Relaxed crystal structures

MgCu4P2 (P42/mnm), relaxed in r2SCAN:
{"group": "P4_2/mnm", "cell": {"a": 7.124, "c": 3.732}, "sites": [["Mg", "2a", 0, 0, 0], ["Cu", "8i", 0.1721, 0.5769, 0], ["P", "4f", 0.2737, 0.2737, 0]]}

NaCu4P2 (P42/mnm), relaxed in r2SCAN:
{"group": "P4_2/mnm", "cell": {"a": 7.292, "c": 3.633}, "sites": [["Na", "2a", 0, 0, 0], ["Cu", "8i", 0.1729, 0.5759, 0], ["P", "4f", 0.2744, 0.2744, 0]]}

MgCu4P2 (R-3m), relaxed in r2SCAN:
{"group": "R-3m", "cell": {"a": 3.964, "c": 21.071}, "sites": [["Mg", "3a", 0, 0, 0], ["Cu", "6c", 0, 0, 0.4224], ["Cu", "6c", 0, 0, 0.1434], ["P", "6c", 0, 0, 0.2547]]}

Li4ZnP2 (R3m), relaxed in r2SCAN:
{"group": "R3m", "cell": {"a": 4.136, "c": 19.992}, "sites": [["Li", "3a", 0, 0, 0], ["Zn", "3a", 0, 0, 0.1394], ["P", "3a", 0, 0, 0.2594], ["Li", "3a", 0, 0, 0.3892], ["Li", "3a", 0, 0, 0.6189], ["P", "3a", 0, 0, 0.7545], ["Li", "3a", 0, 0, 0.8768]]}

Li4MgP2 (R3m), relaxed in r2SCAN:
{"group": "R3m", "cell": {"a": 4.2, "c": 20.819}, "sites": [["Li", "3a", 0, 0, 0], ["Mg", "3a", 0, 0, 0.1404], ["P", "3a", 0, 0, 0.2631], ["Li", "3a", 0, 0, 0.3855], ["Li", "3a", 0, 0, 0.6206], ["P", "3a", 0, 0, 0.7558], ["Li", "3a", 0, 0, 0.8813]]}

Li4HgP2 (R3m), relaxed in r2SCAN:
{"group": "R3m", "cell": {"a": 4.277, "c": 20.642}, "sites": [["Li", "3a", 0, 0, 0], ["Hg", "3a", 0, 0, 0.1403], ["P", "3a", 0, 0, 0.2645], ["Li", "3a", 0, 0, 0.3918], ["Li", "3a", 0, 0, 0.6196], ["P", "3a", 0, 0, 0.7478], ["Li", "3a", 0, 0, 0.8756]]}

Li4ZnP2 (R-3m), relaxed in r2SCAN:
{"group": "R-3m", "cell": {"a": 4.134, "c": 40.366}, "sites": [["P", "3a", 0, 0, 0], ["P", "3b", 0, 0, 0.5], ["Li", "6c", 0, 0, 0.0611], ["Li", "6c", 0, 0, 0.1237], ["Li", "6c", 0, 0, 0.1866], ["P", "6c", 0, 0, 0.2494], ["Zn", "6c", 0, 0, 0.3077], ["Li", "6c", 0, 0, 0.4323]]}
